Relaxed surfaces of Mg2Ir5ZnB2 (P4/mbm)

Miller indices refer to the conventional cell with roughly a = 9.4 Å, c = 2.9 Å. A slab's termination, or an adsorbate's site, needn't be the most stable one. Unless it was free, the lattice is the bulk crystal's, which may come from another functional.

A (110) slab (8 B, 20 Ir, 8 Mg and 4 Zn atoms), relaxed in RPBE:
40
Lattice="2.9555 0 0 0 13.4691 0 0 0 27.7891" pbc="T T F"
Zn 0 0.112 7.243
Ir 1.478 2.053 8.205
B 0 3.547 8.272
Mg 0 9.982 8.273
Ir 1.478 4.994 8.417
Ir 1.478 12.448 9.029
Ir 1.478 7.551 9.112
Mg 0 0.992 10.549
B 0 8.324 10.453
Ir 1.478 10.072 10.528
B 0 11.777 10.484
Ir 1.478 3.376 10.591
Mg 0 5.731 10.758
Ir 1.478 12.451 11.933
Ir 1.478 7.783 12.005
B 0 3.321 12.163
Ir 1.478 1.909 12.947
Mg 0 10.087 12.897
Ir 1.478 4.744 12.994
Zn 0 6.7 13.9
Zn 0 13.434 13.889
Ir 1.478 8.643 14.842
Ir 1.478 11.478 14.795
Mg 0 3.353 14.892
B 0 10.055 15.627
Ir 1.478 1.048 15.784
Ir 1.478 5.717 15.856
Mg 0 12.466 17.031
Mg 0 7.727 17.241
Ir 1.478 10.111 17.198
B 0 1.59 17.336
Ir 1.478 3.338 17.262
B 0 5.042 17.306
Ir 1.478 0.817 18.678
Ir 1.478 5.713 18.76
Ir 1.478 11.729 19.372
Mg 0 3.247 19.516
B 0 10.281 19.517
Ir 1.478 8.787 19.584
Zn 0 6.846 20.546

A (110) slab with C added as an adsorbate (16 B, 1 C, 40 Ir, 16 Mg and 8 Zn atoms), relaxed in RPBE with the first 54 atoms held:
81
Lattice="5.911 0 0 0 13.4691 0 0 0 27.7891" pbc="T T F"
Zn 0 0.112 5.993
Zn 2.955 0.112 5.993
Ir 1.478 2.053 6.955
Ir 4.433 2.053 6.955
B 0 3.547 7.022
B 2.955 3.547 7.022
Mg 0 9.982 7.023
Mg 2.955 9.982 7.023
Ir 1.478 4.994 7.167
Ir 4.433 4.994 7.167
Ir 1.478 12.448 7.779
Ir 4.433 12.448 7.779
Ir 1.478 7.551 7.862
Ir 4.433 7.551 7.862
B 0 8.324 9.203
B 2.955 8.324 9.203
B 0 11.777 9.234
B 2.955 11.777 9.234
Mg 0 0.992 9.299
Mg 2.955 0.992 9.299
Ir 1.478 3.376 9.341
Ir 4.433 3.376 9.341
Ir 1.478 10.072 9.278
Ir 4.433 10.072 9.278
Mg 0 5.731 9.508
Mg 2.955 5.731 9.508
Ir 1.478 12.451 10.683
Ir 4.433 12.451 10.683
Ir 1.478 7.783 10.755
Ir 4.433 7.783 10.755
B 0 3.321 10.913
B 2.955 3.321 10.913
Mg 0 10.087 11.647
Mg 2.955 10.087 11.647
Ir 1.478 1.909 11.697
Ir 4.433 1.909 11.697
Ir 1.478 4.744 11.744
Ir 4.433 4.744 11.744
Zn 0 13.434 12.639
Zn 2.955 13.434 12.639
Zn 0 6.7 12.65
Zn 2.955 6.7 12.65
Ir 1.478 11.478 13.545
Ir 4.433 11.478 13.545
Mg 0 3.353 13.642
Mg 2.955 3.353 13.642
Ir 1.478 8.643 13.592
Ir 4.433 8.643 13.592
B 0 10.055 14.377
B 2.955 10.055 14.377
Ir 1.478 1.048 14.534
Ir 4.433 1.048 14.534
Ir 1.478 5.717 14.606
Ir 4.433 5.717 14.606
Mg 2.956 12.463 15.71
Mg 0 12.484 15.91
B 0 1.636 16.02
B 2.955 1.7 15.991
Ir 1.469 3.356 16.046
Ir 4.442 3.356 16.046
Mg 0 7.74 16.015
Mg 2.956 7.721 15.961
Ir 1.487 10.099 15.956
Ir 4.424 10.099 15.956
B 0 5.092 16.063
B 2.956 5.079 16.057
Ir 1.541 0.932 17.489
Ir 4.369 0.931 17.489
Ir 1.477 5.743 17.524
Ir 4.434 5.743 17.524
B 2.956 10.135 17.79
Ir 1.513 11.666 18.194
Ir 4.398 11.665 18.194
Mg 0 3.329 18.3
Mg 2.955 3.435 18.299
Ir 1.457 8.768 18.349
Ir 4.454 8.769 18.349
C 2.955 13.178 18.27
B 0 10.21 18.578
Zn 0 6.822 19.336
Zn 2.956 6.873 19.341

A (110) slab (16 B, 40 Ir, 16 Mg and 8 Zn atoms), relaxed in RPBE with the first 54 atoms held:
80
Lattice="5.911 0 0 0 13.4691 0 0 0 27.7891" pbc="T T F"
Zn 0 0.112 5.993
Zn 2.955 0.112 5.993
Ir 1.478 2.053 6.955
Ir 4.433 2.053 6.955
B 0 3.547 7.022
B 2.955 3.547 7.022
Mg 0 9.982 7.023
Mg 2.955 9.982 7.023
Ir 1.478 4.994 7.167
Ir 4.433 4.994 7.167
Ir 1.478 12.448 7.779
Ir 4.433 12.448 7.779
Ir 1.478 7.551 7.862
Ir 4.433 7.551 7.862
B 0 8.324 9.203
B 2.955 8.324 9.203
B 0 11.777 9.234
B 2.955 11.777 9.234
Mg 0 0.992 9.299
Mg 2.955 0.992 9.299
Ir 1.478 3.376 9.341
Ir 4.433 3.376 9.341
Ir 1.478 10.072 9.278
Ir 4.433 10.072 9.278
Mg 0 5.731 9.508
Mg 2.955 5.731 9.508
Ir 1.478 12.451 10.683
Ir 4.433 12.451 10.683
Ir 1.478 7.783 10.755
Ir 4.433 7.783 10.755
B 0 3.321 10.913
B 2.955 3.321 10.913
Mg 0 10.087 11.647
Mg 2.955 10.087 11.647
Ir 1.478 1.909 11.697
Ir 4.433 1.909 11.697
Ir 1.478 4.744 11.744
Ir 4.433 4.744 11.744
Zn 0 13.434 12.639
Zn 2.955 13.434 12.639
Zn 0 6.7 12.65
Zn 2.955 6.7 12.65
Ir 1.478 11.478 13.545
Ir 4.433 11.478 13.545
Mg 0 3.353 13.642
Mg 2.955 3.353 13.642
Ir 1.478 8.643 13.592
Ir 4.433 8.643 13.592
B 0 10.055 14.377
B 2.955 10.055 14.377
Ir 1.478 1.048 14.534
Ir 4.433 1.048 14.534
Ir 1.478 5.717 14.606
Ir 4.433 5.717 14.606
Mg 0 12.462 15.786
Mg 2.956 12.481 15.752
Ir 1.478 3.336 16.014
Ir 4.433 3.336 16.014
Mg 0 7.737 16.047
Mg 2.956 7.719 15.996
Ir 1.489 10.115 15.95
Ir 4.422 10.115 15.95
B 0 1.602 16.09
B 2.955 1.608 16.083
B 0 5.049 16.061
B 2.956 5.04 16.056
Ir 1.478 0.809 17.431
Ir 4.433 0.809 17.431
Ir 1.481 5.696 17.52
Ir 4.43 5.696 17.52
B 2.956 10.266 17.915
Ir 1.475 11.749 18.115
Ir 4.436 11.749 18.115
Mg 0 3.247 18.268
Mg 2.955 3.24 18.269
Ir 1.466 8.835 18.365
Ir 4.445 8.835 18.365
B 0 10.326 18.506
Zn 0 6.86 19.271
Zn 2.956 6.891 19.274

A (110) slab with O added as an adsorbate (16 B, 40 Ir, 16 Mg, 1 O and 8 Zn atoms), relaxed in RPBE with the first 54 atoms held:
81
Lattice="5.911 0 0 0 13.4691 0 0 0 27.7891" pbc="T T F"
Zn 0 0.112 5.993
Zn 2.955 0.112 5.993
Ir 1.478 2.053 6.955
Ir 4.433 2.053 6.955
B 0 3.547 7.022
B 2.955 3.547 7.022
Mg 0 9.982 7.023
Mg 2.955 9.982 7.023
Ir 1.478 4.994 7.167
Ir 4.433 4.994 7.167
Ir 1.478 12.448 7.779
Ir 4.433 12.448 7.779
Ir 1.478 7.551 7.862
Ir 4.433 7.551 7.862
B 0 8.324 9.203
B 2.955 8.324 9.203
B 0 11.777 9.234
B 2.955 11.777 9.234
Mg 0 0.992 9.299
Mg 2.955 0.992 9.299
Ir 1.478 3.376 9.341
Ir 4.433 3.376 9.341
Ir 1.478 10.072 9.278
Ir 4.433 10.072 9.278
Mg 0 5.731 9.508
Mg 2.955 5.731 9.508
Ir 1.478 12.451 10.683
Ir 4.433 12.451 10.683
Ir 1.478 7.783 10.755
Ir 4.433 7.783 10.755
B 0 3.321 10.913
B 2.955 3.321 10.913
Mg 0 10.087 11.647
Mg 2.955 10.087 11.647
Ir 1.478 1.909 11.697
Ir 4.433 1.909 11.697
Ir 1.478 4.744 11.744
Ir 4.433 4.744 11.744
Zn 0 13.434 12.639
Zn 2.955 13.434 12.639
Zn 0 6.7 12.65
Zn 2.955 6.7 12.65
Ir 1.478 11.478 13.545
Ir 4.433 11.478 13.545
Mg 0 3.353 13.642
Mg 2.955 3.353 13.642
Ir 1.478 8.643 13.592
Ir 4.433 8.643 13.592
B 0 10.055 14.377
B 2.955 10.055 14.377
Ir 1.478 1.048 14.534
Ir 4.433 1.048 14.534
Ir 1.478 5.717 14.606
Ir 4.433 5.717 14.606
Mg 0.007 12.488 15.738
Mg 2.949 12.468 15.769
Ir 1.464 10.117 15.943
Ir 4.444 10.118 15.946
Ir 1.476 3.357 16.01
Mg 5.908 7.733 15.966
Mg 2.957 7.755 16.02
B 0.013 1.603 16.081
B 2.943 1.6 16.089
Ir 4.431 3.326 16.074
B 5.902 5.042 16.057
B 2.963 5.052 16.061
Ir 4.432 0.753 17.375
Ir 1.48 0.917 17.531
Ir 4.435 5.735 17.524
Ir 1.472 5.792 17.471
B 0.007 10.274 17.892
Ir 4.435 11.741 18.103
Ir 1.489 11.771 18.062
Mg 0.025 3.441 18.374
Mg 2.923 3.447 18.375
Ir 4.419 8.845 18.355
Ir 1.487 8.854 18.374
B 2.951 10.337 18.491
O 1.475 2.28 19.068
Zn 2.957 6.881 19.283
Zn 5.906 6.914 19.286

A (110) slab with O added as an adsorbate (16 B, 40 Ir, 16 Mg, 1 O and 8 Zn atoms), relaxed in RPBE with the first 54 atoms held:
81
Lattice="5.911 0 0 0 13.4691 0 0 0 27.7891" pbc="T T F"
Zn 0 0.112 5.993
Zn 2.955 0.112 5.993
Ir 1.478 2.053 6.955
Ir 4.433 2.053 6.955
B 0 3.547 7.022
B 2.955 3.547 7.022
Mg 0 9.982 7.023
Mg 2.955 9.982 7.023
Ir 1.478 4.994 7.167
Ir 4.433 4.994 7.167
Ir 1.478 12.448 7.779
Ir 4.433 12.448 7.779
Ir 1.478 7.551 7.862
Ir 4.433 7.551 7.862
B 0 8.324 9.203
B 2.955 8.324 9.203
B 0 11.777 9.234
B 2.955 11.777 9.234
Mg 0 0.992 9.299
Mg 2.955 0.992 9.299
Ir 1.478 3.376 9.341
Ir 4.433 3.376 9.341
Ir 1.478 10.072 9.278
Ir 4.433 10.072 9.278
Mg 0 5.731 9.508
Mg 2.955 5.731 9.508
Ir 1.478 12.451 10.683
Ir 4.433 12.451 10.683
Ir 1.478 7.783 10.755
Ir 4.433 7.783 10.755
B 0 3.321 10.913
B 2.955 3.321 10.913
Mg 0 10.087 11.647
Mg 2.955 10.087 11.647
Ir 1.478 1.909 11.697
Ir 4.433 1.909 11.697
Ir 1.478 4.744 11.744
Ir 4.433 4.744 11.744
Zn 0 13.434 12.639
Zn 2.955 13.434 12.639
Zn 0 6.7 12.65
Zn 2.955 6.7 12.65
Ir 1.478 11.478 13.545
Ir 4.433 11.478 13.545
Mg 0 3.353 13.642
Mg 2.955 3.353 13.642
Ir 1.478 8.643 13.592
Ir 4.433 8.643 13.592
B 0 10.055 14.377
B 2.955 10.055 14.377
Ir 1.478 1.048 14.534
Ir 4.433 1.048 14.534
Ir 1.478 5.717 14.606
Ir 4.433 5.717 14.606
Mg 0.003 12.481 15.769
Mg 2.945 12.463 15.815
Ir 1.48 3.339 16.035
Ir 4.436 3.342 16.029
Mg 2.959 7.736 16.025
Mg 5.91 7.72 15.973
Ir 1.464 10.121 15.965
Ir 4.44 10.119 15.95
B 2.971 1.608 16.066
B 5.893 1.616 16.059
B 0.004 5.048 16.05
B 2.954 5.056 16.056
Ir 4.427 0.814 17.401
Ir 1.465 0.912 17.454
Ir 1.479 5.728 17.513
Ir 4.439 5.72 17.514
B 5.906 10.194 17.828
Ir 4.432 11.686 18.111
Mg 2.963 3.351 18.279
Mg 5.905 3.362 18.28
Ir 4.448 8.748 18.333
Ir 1.496 8.771 18.329
Ir 1.466 11.631 18.315
B 2.991 10.221 18.461
O 1.411 13.389 19.138
Zn 2.96 6.832 19.307
Zn 0.013 6.852 19.318
